Relaxed surfaces of Y6MnBi2 (P-62m)

Miller indices refer to the conventional cell with roughly a = 8.3 Å, c = 4.4 Å. A slab's termination, or an adsorbate's site, needn't be the most stable one. Unless it was free, the lattice is the bulk crystal's, which may come from another functional.

A (11-20) slab (4 Bi, 2 Mn and 12 Y atoms, net moment 0.8 μB), relaxed in RPBE with the first 9 atoms held:
18
Lattice="4.3938 0 0 0 14.551 0 0 0 22.4732" pbc="T T F"
Mn 0 0 9.632
Bi 2.197 4.85 9.632
Bi 2.197 9.701 9.632
Y 2.197 1.716 10.623
Y 2.197 12.835 10.623
Y 2.197 7.276 11.851
Y 0 4.397 12.17
Y 0 10.154 12.17
Y 0 0 12.956
Y 2.197 0 7.639
Y 0 2.828 8.228
Y 0 11.723 8.228
Y 0 7.276 9.28
Mn 0 7.276 13.635
Bi 2.197 2.428 13.777
Bi 2.197 12.123 13.777
Y 2.197 5.494 14.814
Y 2.197 9.057 14.814

A (11-20) slab (4 Bi, 2 Mn and 12 Y atoms, net moment 0.7 μB), relaxed in RPBE with the first 9 atoms held:
18
Lattice="4.3938 0 0 0 14.551 0 0 0 22.4732" pbc="T T F"
Y 2.197 0 6.389
Y 0 2.828 6.978
Y 0 11.723 6.978
Y 0 7.276 8.03
Mn 0 0 8.382
Bi 2.197 4.85 8.382
Bi 2.197 9.701 8.382
Y 2.197 1.716 9.373
Y 2.197 12.835 9.373
Y 2.197 7.276 10.734
Y 0 4.361 11.002
Y 0 10.19 11.002
Y 0 0 11.796
Mn 0 7.276 12.503
Bi 2.197 2.413 12.563
Bi 2.197 12.138 12.563
Y 2.197 5.485 13.659
Y 2.197 9.066 13.659

A (11-20) slab (4 Bi, 2 Mn and 12 Y atoms, net moment 0.8 μB), relaxed in RPBE with the first 9 atoms held:
18
Lattice="4.3938 0 0 0 14.551 0 0 0 22.4732" pbc="T T F"
Y 2.197 5.494 6.409
Y 2.197 9.057 6.409
Bi 2.197 2.428 7.446
Bi 2.197 12.123 7.446
Mn 0 7.276 7.588
Y 0 0 8.267
Y 0 4.397 9.053
Y 0 10.154 9.053
Y 2.197 7.276 9.373
Y 2.197 1.719 10.627
Y 2.197 12.832 10.627
Mn 0 0 11.65
Bi 2.197 4.932 11.783
Bi 2.197 9.619 11.783
Y 0 7.276 12.009
Y 0 2.837 13.034
Y 0 11.714 13.034
Y 2.197 0 13.621

A (11-20) slab with H added as an adsorbate (8 Bi, 1 H, 4 Mn and 24 Y atoms, net moment 1.7 μB), relaxed in RPBE with the first 18 atoms held:
37
Lattice="8.7875 0 0 0 14.551 0 0 0 22.4732" pbc="T T F"
Y 2.197 5.494 6.409
Y 6.591 5.494 6.409
Y 2.197 9.057 6.409
Y 6.591 9.057 6.409
Bi 2.197 2.428 7.446
Bi 6.591 2.428 7.446
Bi 2.197 12.123 7.446
Bi 6.591 12.123 7.446
Mn 0 7.276 7.588
Mn 4.394 7.276 7.588
Y 0 0 8.267
Y 4.394 0 8.267
Y 0 4.397 9.053
Y 4.394 4.397 9.053
Y 0 10.154 9.053
Y 4.394 10.154 9.053
Y 2.197 7.276 9.373
Y 6.591 7.276 9.373
Y 2.197 1.718 10.637
Y 6.591 1.691 10.613
Y 6.591 12.807 10.643
Y 2.197 12.852 10.562
Bi 2.197 9.607 11.718
Mn 0.01 14.535 11.659
Mn 4.383 14.535 11.659
Bi 2.197 4.93 11.804
Bi 6.591 4.925 11.775
Bi 6.591 9.654 11.878
Y 4.406 7.274 12.022
Y 8.775 7.274 12.022
Y 4.423 2.829 13.052
Y 8.758 2.829 13.052
Y 0.157 11.719 13.095
Y 4.237 11.719 13.095
Y 2.197 14.489 13.635
Y 6.591 14.542 13.614
H 2.197 12.232 14.167

A (11-20) slab with CH3 added as an adsorbate (8 Bi, 1 C, 3 H, 4 Mn and 24 Y atoms, net moment 1.7 μB), relaxed in RPBE with the first 18 atoms held:
40
Lattice="8.7875 0 0 0 14.551 0 0 0 22.4732" pbc="T T F"
Y 2.197 5.494 6.409
Y 6.591 5.494 6.409
Y 2.197 9.057 6.409
Y 6.591 9.057 6.409
Bi 2.197 2.428 7.446
Bi 6.591 2.428 7.446
Bi 2.197 12.123 7.446
Bi 6.591 12.123 7.446
Mn 0 7.276 7.588
Mn 4.394 7.276 7.588
Y 0 0 8.267
Y 4.394 0 8.267
Y 0 4.397 9.053
Y 4.394 4.397 9.053
Y 0 10.154 9.053
Y 4.394 10.154 9.053
Y 2.197 7.276 9.373
Y 6.591 7.276 9.373
Y 2.197 1.716 10.635
Y 6.59 1.691 10.615
Y 6.59 12.811 10.636
Y 2.196 12.853 10.568
Bi 2.198 9.612 11.725
Mn 0.009 14.527 11.669
Mn 4.385 14.528 11.67
Bi 2.197 4.932 11.803
Bi 6.591 4.922 11.777
Bi 6.589 9.661 11.874
Y 4.408 7.277 12.019
Y 8.773 7.278 12.02
Y 4.413 2.826 13.054
Y 8.768 2.825 13.053
Y 0.146 11.72 13.103
Y 4.245 11.726 13.104
Y 2.197 14.486 13.639
Y 6.592 14.536 13.612
C 2.208 12.116 15.037
H 1.355 11.467 15.351
H 3.072 11.492 15.369
H 2.189 12.911 15.813

A (11-20) slab with CH3 added as an adsorbate (8 Bi, 1 C, 3 H, 4 Mn and 24 Y atoms, net moment 0.6 μB), relaxed in RPBE with the first 18 atoms held:
40
Lattice="8.7875 0 0 0 14.551 0 0 0 22.4732" pbc="T T F"
Y 2.197 5.494 6.409
Y 6.591 5.494 6.409
Y 2.197 9.057 6.409
Y 6.591 9.057 6.409
Bi 2.197 2.428 7.446
Bi 6.591 2.428 7.446
Bi 2.197 12.123 7.446
Bi 6.591 12.123 7.446
Mn 0 7.276 7.588
Mn 4.394 7.276 7.588
Y 0 0 8.267
Y 4.394 0 8.267
Y 0 4.397 9.053
Y 4.394 4.397 9.053
Y 0 10.154 9.053
Y 4.394 10.154 9.053
Y 2.197 7.276 9.373
Y 6.591 7.276 9.373
Y 2.187 1.709 10.638
Y 6.625 1.713 10.602
Y 2.212 12.839 10.615
Y 6.56 12.841 10.628
Mn 4.403 0.035 11.631
Mn 0.02 14.523 11.679
Bi 2.191 4.926 11.787
Bi 6.607 4.926 11.785
Bi 2.2 9.624 11.778
Bi 6.556 9.621 11.795
Y 4.392 7.257 12.012
Y 8.784 7.29 12.013
Y 4.425 2.825 13.038
Y 8.746 11.691 12.974
Y 0.007 2.814 13.065
Y 4.308 11.753 13.166
Y 6.606 0.058 13.594
Y 2.326 14.446 13.69
C 3.343 12.512 15.313
H 2.938 11.502 15.544
H 4.398 12.493 15.687
H 2.829 13.171 16.041
